Relaxed surfaces of Ca3CrN3 (Cmcm)

Miller indices refer to the conventional cell with roughly a = 8.5 Å, b = 10.3 Å, c = 5.0 Å. A slab's termination, or an adsorbate's site, needn't be the most stable one. Unless it was free, the lattice is the bulk crystal's, which may come from another functional.

A (010) slab with O added as an adsorbate (12 Ca, 4 Cr, 12 N and 1 O atoms, net moment 0.1 μB), relaxed in RPBE with the first 14 atoms held:
29
Lattice="5.107 0 0 0 8.5431 0 0 0 23.1693" pbc="T T F"
Ca 1.277 0 6.176
N 3.83 0 6.485
Ca 3.83 2.355 6.461
N 1.277 2.613 6.542
N 1.277 5.93 6.542
Ca 3.83 6.188 6.461
Cr 1.277 4.272 7.178
Cr 3.83 0 8.32
N 3.83 1.637 9
N 1.277 4.272 9.03
N 3.83 6.906 9
Ca 1.277 1.84 9.1
Ca 1.277 6.703 9.1
Ca 3.83 4.272 9.23
Ca 1.267 4.272 11.491
N 1.278 1.587 11.618
Ca 3.858 1.844 11.591
N 3.803 4.271 11.645
Ca 3.857 6.698 11.591
N 1.278 6.954 11.617
Cr 1.314 8.542 12.357
Cr 3.609 4.271 13.52
O 1.767 4.271 13.673
N 3.992 2.637 14.111
N 3.991 5.905 14.112
N 1.477 8.542 14.148
Ca 1.279 2.311 14.411
Ca 1.279 6.229 14.412
Ca 3.875 8.54 14.547

A (010) slab with CO added as an adsorbate (1 C, 12 Ca, 4 Cr, 12 N and 1 O atoms), relaxed in RPBE with the first 14 atoms held:
30
Lattice="5.107 0 0 0 8.5431 0 0 0 23.1693" pbc="T T F"
Ca 1.277 0 6.176
N 3.83 0 6.485
Ca 3.83 2.355 6.461
N 1.277 2.613 6.542
N 1.277 5.93 6.542
Ca 3.83 6.188 6.461
Cr 1.277 4.272 7.178
Cr 3.83 0 8.32
N 3.83 1.637 9
N 1.277 4.272 9.03
N 3.83 6.906 9
Ca 1.277 1.84 9.1
Ca 1.277 6.703 9.1
Ca 3.83 4.272 9.23
Ca 3.828 1.734 11.514
Ca 1.281 4.248 11.458
N 1.28 1.572 11.615
N 3.84 4.232 11.658
Ca 3.83 6.655 11.68
N 1.277 6.925 11.666
Cr 1.269 8.537 12.388
Cr 3.862 3.993 13.479
N 3.819 2.377 13.998
N 1.219 0.058 14.149
N 3.865 6.307 14.061
Ca 1.288 2.42 14.271
Ca 1.144 6.187 14.355
Ca 3.758 0.04 14.61
C 3.451 5.296 14.868
O 2.724 5.469 15.941

A (010) slab with CO added as an adsorbate (1 C, 12 Ca, 4 Cr, 12 N and 1 O atoms), relaxed in RPBE with the first 14 atoms held:
30
Lattice="5.107 0 0 0 8.5431 0 0 0 23.1693" pbc="T T F"
Ca 1.277 0 6.176
N 3.83 0 6.485
Ca 3.83 2.355 6.461
N 1.277 2.613 6.542
N 1.277 5.93 6.542
Ca 3.83 6.188 6.461
Cr 1.277 4.272 7.178
Cr 3.83 0 8.32
N 3.83 1.637 9
N 1.277 4.272 9.03
N 3.83 6.906 9
Ca 1.277 1.84 9.1
Ca 1.277 6.703 9.1
Ca 3.83 4.272 9.23
Ca 1.277 4.263 11.46
N 1.277 1.607 11.643
Ca 3.83 1.801 11.596
Ca 3.83 6.707 11.56
N 1.277 6.985 11.616
N 3.83 4.242 11.683
Cr 1.277 0.023 12.391
Cr 3.83 4.123 13.554
N 3.83 6.355 13.769
N 1.277 0.045 14.143
N 3.83 2.492 14.076
Ca 1.277 2.422 14.284
Ca 1.277 6.188 14.287
Ca 3.83 8.485 14.705
C 3.83 5.594 14.896
O 3.83 6.171 16.075

A (010) slab (12 Ca, 4 Cr and 12 N atoms), relaxed in RPBE with the first 14 atoms held:
28
Lattice="5.107 0 0 0 8.5431 0 0 0 23.1693" pbc="T T F"
Ca 1.277 0 6.176
N 3.83 0 6.485
Ca 3.83 2.355 6.461
N 1.277 2.613 6.542
N 1.277 5.93 6.542
Ca 3.83 6.188 6.461
Cr 1.277 4.272 7.178
Cr 3.83 0 8.32
N 3.83 1.637 9
N 1.277 4.272 9.03
N 3.83 6.906 9
Ca 1.277 1.84 9.1
Ca 1.277 6.703 9.1
Ca 3.83 4.272 9.23
Ca 1.276 4.27 11.438
Ca 3.829 1.841 11.574
N 3.829 4.273 11.64
Ca 3.83 6.702 11.57
N 1.276 1.64 11.666
N 1.276 6.905 11.661
Cr 1.276 -0.001 12.341
Cr 3.831 4.271 13.493
N 3.828 2.614 14.127
N 3.83 5.933 14.126
Ca 1.275 2.35 14.202
Ca 1.276 6.188 14.201
N 1.275 8.539 14.176
Ca 3.829 8.534 14.5

A (010) slab (12 Ca, 4 Cr and 12 N atoms), relaxed in r2SCAN:
28
Lattice="5.0182 0 0 0 8.4368 0 0 0 23.0198" pbc="T T F"
Ca 1.255 0 7.426
N 3.764 0 7.715
Ca 3.764 2.319 7.703
Ca 3.764 6.118 7.703
N 1.255 2.563 7.783
N 1.255 5.873 7.783
Cr 1.255 4.218 8.391
Cr 3.764 0 9.544
N 3.764 1.634 10.195
N 1.255 4.218 10.23
N 3.764 6.803 10.195
Ca 1.255 1.825 10.302
Ca 1.255 6.611 10.302
Ca 3.764 4.218 10.42
Ca 1.255 4.218 12.599
Ca 3.764 1.825 12.717
Ca 3.764 6.611 12.717
N 1.255 1.634 12.824
N 3.764 4.218 12.789
N 1.255 6.803 12.824
Cr 1.255 0 13.476
Cr 3.764 4.218 14.629
N 3.764 2.563 15.236
N 3.764 5.873 15.236
N 1.255 0 15.305
Ca 1.255 2.319 15.317
Ca 1.255 6.118 15.317
Ca 3.764 0 15.594

A (010) slab with H added as an adsorbate (12 Ca, 4 Cr, 1 H and 12 N atoms, net moment 1 μB), relaxed in r2SCAN with the first 14 atoms held:
29
Lattice="5.0182 0 0 0 8.4368 0 0 0 23.0198" pbc="T T F"
Ca 1.255 0 6.176
N 3.764 0 6.465
Ca 3.764 2.319 6.453
N 1.255 2.563 6.533
N 1.255 5.873 6.533
Ca 3.764 6.118 6.453
Cr 1.255 4.218 7.141
Cr 3.764 0 8.294
N 3.764 1.634 8.945
N 3.764 6.803 8.945
N 1.255 4.218 8.98
Ca 1.255 1.825 9.052
Ca 1.255 6.611 9.052
Ca 3.764 4.218 9.17
Ca 1.251 4.254 11.38
N 1.251 1.57 11.54
Ca 3.747 1.81 11.505
N 3.759 4.194 11.522
Ca 3.771 6.595 11.527
N 1.271 6.863 11.492
Cr 1.222 8.418 12.232
Cr 3.746 4.196 13.366
N 0.961 0.001 13.901
N 3.787 5.849 13.918
N 3.67 2.542 13.984
Ca 1.173 2.314 14.107
Ca 1.303 6.146 14.404
Ca 3.64 8.325 14.622
H 2.277 7.364 16.074

A (010) slab with H added as an adsorbate (12 Ca, 4 Cr, 1 H and 12 N atoms, net moment 0.5 μB), relaxed in r2SCAN with the first 14 atoms held:
29
Lattice="5.0182 0 0 0 8.4368 0 0 0 23.0198" pbc="T T F"
Ca 1.255 0 6.176
N 3.764 0 6.465
Ca 3.764 2.319 6.453
N 1.255 2.563 6.533
N 1.255 5.873 6.533
Ca 3.764 6.118 6.453
Cr 1.255 4.218 7.141
Cr 3.764 0 8.294
N 3.764 1.634 8.945
N 3.764 6.803 8.945
N 1.255 4.218 8.98
Ca 1.255 1.825 9.052
Ca 1.255 6.611 9.052
Ca 3.764 4.218 9.17
Ca 1.267 4.218 11.363
Ca 3.76 1.823 11.464
N 3.762 4.217 11.542
Ca 3.76 6.612 11.465
N 1.254 1.63 11.579
N 1.254 6.809 11.575
Cr 1.25 0 12.236
Cr 3.814 4.216 13.394
H 0.621 4.218 13.461
N 3.736 2.561 14.007
N 3.738 5.877 14.009
Ca 1.28 2.307 14.102
Ca 1.282 6.127 14.105
N 1.246 8.436 14.064
Ca 3.767 8.427 14.337

A (010) slab with H added as an adsorbate (12 Ca, 4 Cr, 1 H and 12 N atoms, net moment 0.1 μB), relaxed in r2SCAN with the first 14 atoms held:
29
Lattice="5.0182 0 0 0 8.4368 0 0 0 23.0198" pbc="T T F"
Ca 1.255 0 6.176
N 3.764 0 6.465
Ca 3.764 2.319 6.453
N 1.255 2.563 6.533
N 1.255 5.873 6.533
Ca 3.764 6.118 6.453
Cr 1.255 4.218 7.141
Cr 3.764 0 8.294
N 3.764 1.634 8.945
N 3.764 6.803 8.945
N 1.255 4.218 8.98
Ca 1.255 1.825 9.052
Ca 1.255 6.611 9.052
Ca 3.764 4.218 9.17
Ca 1.254 4.226 11.352
Ca 3.763 6.673 11.43
Ca 3.763 1.774 11.452
N 1.254 1.673 11.6
N 3.763 4.203 11.608
N 1.254 6.795 11.56
Cr 1.253 8.432 12.213
Cr 3.761 4.323 13.361
N 3.762 5.897 13.984
N 1.254 8.427 14.023
Ca 1.253 2.306 14.059
Ca 1.253 6.123 14.086
N 3.761 2.525 14.151
Ca 3.762 8.418 14.378
H 3.765 2.681 15.174

A (010) slab (12 Ca, 4 Cr and 12 N atoms), relaxed in HSE06+D4 with the first 14 atoms held:
28
Lattice="5.0182 0 0 0 8.4368 0 0 0 23.0198" pbc="T T F"
Ca 1.255 0 6.176
N 3.764 0 6.465
Ca 3.764 2.319 6.453
N 1.255 2.563 6.533
N 1.255 5.873 6.533
Ca 3.764 6.118 6.453
Cr 1.255 4.218 7.141
Cr 3.764 0 8.294
N 3.764 1.634 8.945
N 3.764 6.803 8.945
N 1.255 4.218 8.98
Ca 1.255 1.825 9.052
Ca 1.255 6.611 9.052
Ca 3.764 4.218 9.17
Ca 1.255 4.218 11.321
Ca 3.764 1.836 11.444
Ca 3.764 6.601 11.444
N 1.255 1.626 11.546
N 3.764 4.218 11.512
N 1.255 6.811 11.546
Cr 1.255 0 12.189
Cr 3.764 4.218 13.351
N 1.255 0 14.016
Ca 1.255 2.306 14.022
N 3.764 2.569 13.951
N 3.764 5.868 13.951
Ca 1.255 6.13 14.022
Ca 3.764 0 14.306

A (010) slab with H added as an adsorbate (12 Ca, 4 Cr, 1 H and 12 N atoms, net moment 1 μB), relaxed in HSE06+D4 with the first 14 atoms held:
29
Lattice="5.0182 0 0 0 8.4368 0 0 0 23.0198" pbc="T T F"
Ca 1.255 0 6.176
N 3.764 0 6.465
Ca 3.764 2.319 6.453
N 1.255 2.563 6.533
N 1.255 5.873 6.533
Ca 3.764 6.118 6.453
Cr 1.255 4.218 7.141
Cr 3.764 0 8.294
N 3.764 1.634 8.945
N 3.764 6.803 8.945
N 1.255 4.218 8.98
Ca 1.255 1.825 9.052
Ca 1.255 6.611 9.052
Ca 3.764 4.218 9.17
Ca 1.255 4.218 11.33
Ca 3.764 1.809 11.42
Ca 3.764 6.616 11.45
N 3.764 4.203 11.543
N 1.255 6.825 11.505
N 1.255 1.663 11.557
Cr 1.255 8.435 12.168
Cr 3.764 4.282 13.373
N 3.763 5.982 13.942
N 1.254 0 13.973
Ca 1.255 2.282 14.022
Ca 1.255 6.137 14.045
N 3.763 2.46 14.211
Ca 3.764 8.349 14.315
H 3.765 2.629 15.227

A (010) slab with N added as an adsorbate (12 Ca, 4 Cr and 13 N atoms, net moment 1 μB), relaxed in RPBE with the first 14 atoms held:
29
Lattice="5.107 0 0 0 8.5431 0 0 0 23.1693" pbc="T T F"
Ca 1.277 0 6.176
N 3.83 0 6.485
Ca 3.83 2.355 6.461
N 1.277 2.613 6.542
N 1.277 5.93 6.542
Ca 3.83 6.188 6.461
Cr 1.277 4.272 7.178
Cr 3.83 0 8.32
N 3.83 1.637 9
N 1.277 4.272 9.03
N 3.83 6.906 9
Ca 1.277 1.84 9.1
Ca 1.277 6.703 9.1
Ca 3.83 4.272 9.23
Ca 1.249 4.272 11.491
N 1.28 1.575 11.596
Ca 3.855 1.841 11.615
Ca 3.855 6.702 11.615
N 1.28 6.968 11.596
N 3.809 4.272 11.659
Cr 1.315 0 12.35
Cr 3.563 4.272 13.497
N 1.873 4.272 13.66
N 1.53 0 14.127
N 4.036 2.658 14.104
N 4.036 5.885 14.104
Ca 1.309 2.31 14.458
Ca 1.309 6.233 14.458
Ca 3.898 0 14.564

A (010) slab (18 Ca, 6 Cr and 18 N atoms), relaxed in r2SCAN:
42
Lattice="5.0182 0 0 0 8.4368 0 0 0 28.1197" pbc="T T F"
Ca 1.255 0 7.427
N 3.764 0 7.713
Ca 3.764 2.317 7.703
Ca 3.764 6.12 7.703
N 1.255 2.564 7.785
N 1.255 5.873 7.785
Cr 1.255 4.218 8.394
Cr 3.764 0 9.544
N 3.764 1.633 10.197
N 1.255 4.218 10.232
N 3.764 6.803 10.197
Ca 1.255 1.822 10.304
Ca 1.255 6.615 10.304
Ca 3.764 4.218 10.417
Ca 1.255 4.218 12.606
Ca 3.764 1.823 12.707
Ca 3.764 6.614 12.707
N 1.255 1.616 12.815
N 3.764 4.218 12.787
N 1.255 6.821 12.815
Cr 1.255 0 13.496
Cr 3.764 4.218 14.623
N 1.255 0 15.332
N 3.764 2.603 15.304
N 3.764 5.834 15.304
Ca 1.255 2.395 15.412
Ca 1.255 6.041 15.412
Ca 3.764 0 15.514
Ca 1.255 0 17.702
Ca 3.764 2.396 17.816
Ca 3.764 6.04 17.816
N 3.764 0 17.887
N 1.255 2.585 17.923
N 1.255 5.852 17.923
Cr 1.255 4.218 18.575
Cr 3.764 0 19.726
N 3.764 1.654 20.334
N 3.764 6.783 20.334
Ca 1.255 1.902 20.417
N 1.255 4.218 20.406
Ca 1.255 6.535 20.417
Ca 3.764 4.218 20.692

A (001) slab (18 Ca, 6 Cr and 18 N atoms), relaxed in r2SCAN:
42
Lattice="6.6184 0 0 -1.241 6.501 0 0 0 27.5655" pbc="T T F"
Ca 5.79 0.685 7.508
Ca 2.442 1.108 7.525
Ca 4.747 3.894 7.525
N 0.697 2.86 7.58
Cr 1.13 4.54 7.557
N 2.699 5.28 7.58
N -0.211 5.649 7.588
N 5.65 0.801 9.964
N 2.671 1.171 9.995
Cr 4.231 1.975 10.007
Ca 0.615 2.623 10.022
N 4.728 3.658 9.995
Ca 2.916 5.405 10.022
Ca -0.384 5.792 10.051
Ca 5.769 0.703 12.523
Ca 2.455 1.09 12.527
N 0.653 2.837 12.527
Ca 4.767 3.885 12.527
Cr 1.156 4.518 12.54
N 2.713 5.327 12.527
N -0.26 5.69 12.535
N 5.638 0.811 15.03
N 2.665 1.174 15.038
Cr 4.221 1.983 15.026
Ca 0.61 2.616 15.038
N 4.724 3.664 15.038
Ca 2.923 5.411 15.038
Ca -0.391 5.798 15.042
Ca 5.761 0.709 17.514
Ca 2.461 1.096 17.544
Ca 4.762 3.878 17.544
N 0.65 2.843 17.571
Cr 1.147 4.526 17.559
N 2.706 5.33 17.571
N -0.273 5.7 17.601
N 5.589 0.852 19.978
N 2.679 1.221 19.986
Cr 4.247 1.961 20.009
Ca 0.631 2.607 20.04
N 4.68 3.641 19.986
Ca 2.935 5.393 20.04
Ca -0.412 5.816 20.057

A (111) slab (18 Ca, 6 Cr and 18 N atoms), relaxed in r2SCAN:
42
Lattice="6.6184 0 0 1.241 8.2125 0 0 0 26.2786" pbc="T T F"
Ca 5.372 5.19 7.659
Ca 2.099 4.805 7.818
N 1.855 0.467 8.206
Ca 7.332 8.193 8.477
N 6.88 3.83 8.776
N 3.949 3.604 8.887
Cr 3.599 7.349 9.019
Cr 5.476 2.884 9.44
N 5.268 6.891 9.372
Ca 1.909 2.294 9.632
N 2.231 6.471 9.663
N 5.949 1.475 10.381
Ca 6.959 5.389 10.618
Ca 3.67 4.955 10.923
Ca 4.176 0.107 11.448
Ca 2.093 8.014 11.723
N 1.881 3.642 11.919
Ca 6.046 2.833 12.514
N 6.873 6.838 12.645
Cr 2.399 2.297 12.901
N 3.892 6.509 12.87
N 3.968 1.703 13.409
Cr 5.46 5.916 13.379
N 0.986 1.375 13.635
Ca 1.814 5.38 13.765
N 5.979 4.57 14.36
Ca 5.766 0.198 14.555
Ca 3.684 8.105 14.831
Ca 4.189 3.257 15.356
Ca 0.901 2.824 15.661
N 1.911 6.737 15.899
N 5.629 1.742 16.616
Ca 5.951 5.918 16.647
Cr 2.384 5.329 16.839
N 2.591 1.321 16.907
Cr 4.261 0.864 17.26
N 3.911 4.608 17.392
N 0.98 4.383 17.503
Ca 0.528 0.02 17.802
N 6.004 7.745 18.073
Ca 5.76 3.407 18.461
Ca 2.488 3.022 18.621

A (100) slab (18 Ca, 6 Cr and 18 N atoms, net moment 0.5 μB), relaxed in r2SCAN:
42
Lattice="5.0182 0 0 0 10.1997 0 0 0 27.0963" pbc="T T F"
Ca 1.255 4.023 7.518
Ca 3.764 6.178 7.513
N 3.764 3.934 7.812
N 1.255 6.268 7.808
Cr 3.764 3.061 9.306
Cr 1.255 7.138 9.304
Ca 1.255 1.043 9.425
N 3.764 1.269 9.419
N 1.255 8.93 9.419
Ca 3.764 9.156 9.425
N 3.764 3.762 10.938
N 1.255 6.435 10.935
Ca 1.255 3.918 11.137
Ca 3.764 6.279 11.136
Ca 3.764 1.224 11.774
Ca 1.255 8.973 11.773
N 1.255 1.297 11.939
N 3.764 8.901 11.939
Cr 1.255 1.995 13.548
N 1.255 3.825 13.548
Ca 3.764 4.005 13.548
Ca 1.255 6.192 13.548
N 3.764 6.373 13.548
Cr 3.764 8.203 13.548
N 1.255 1.297 15.157
N 3.764 8.901 15.158
Ca 3.764 1.224 15.322
Ca 1.255 8.973 15.323
Ca 1.255 3.918 15.96
Ca 3.764 6.279 15.96
N 3.764 3.762 16.159
N 1.255 6.435 16.161
Ca 1.255 1.043 17.671
N 3.764 1.269 17.677
N 1.255 8.93 17.677
Ca 3.764 9.156 17.672
Cr 3.764 3.061 17.79
Cr 1.255 7.138 17.792
N 3.764 3.934 19.284
N 1.255 6.268 19.289
Ca 1.255 4.023 19.579
Ca 3.764 6.178 19.584
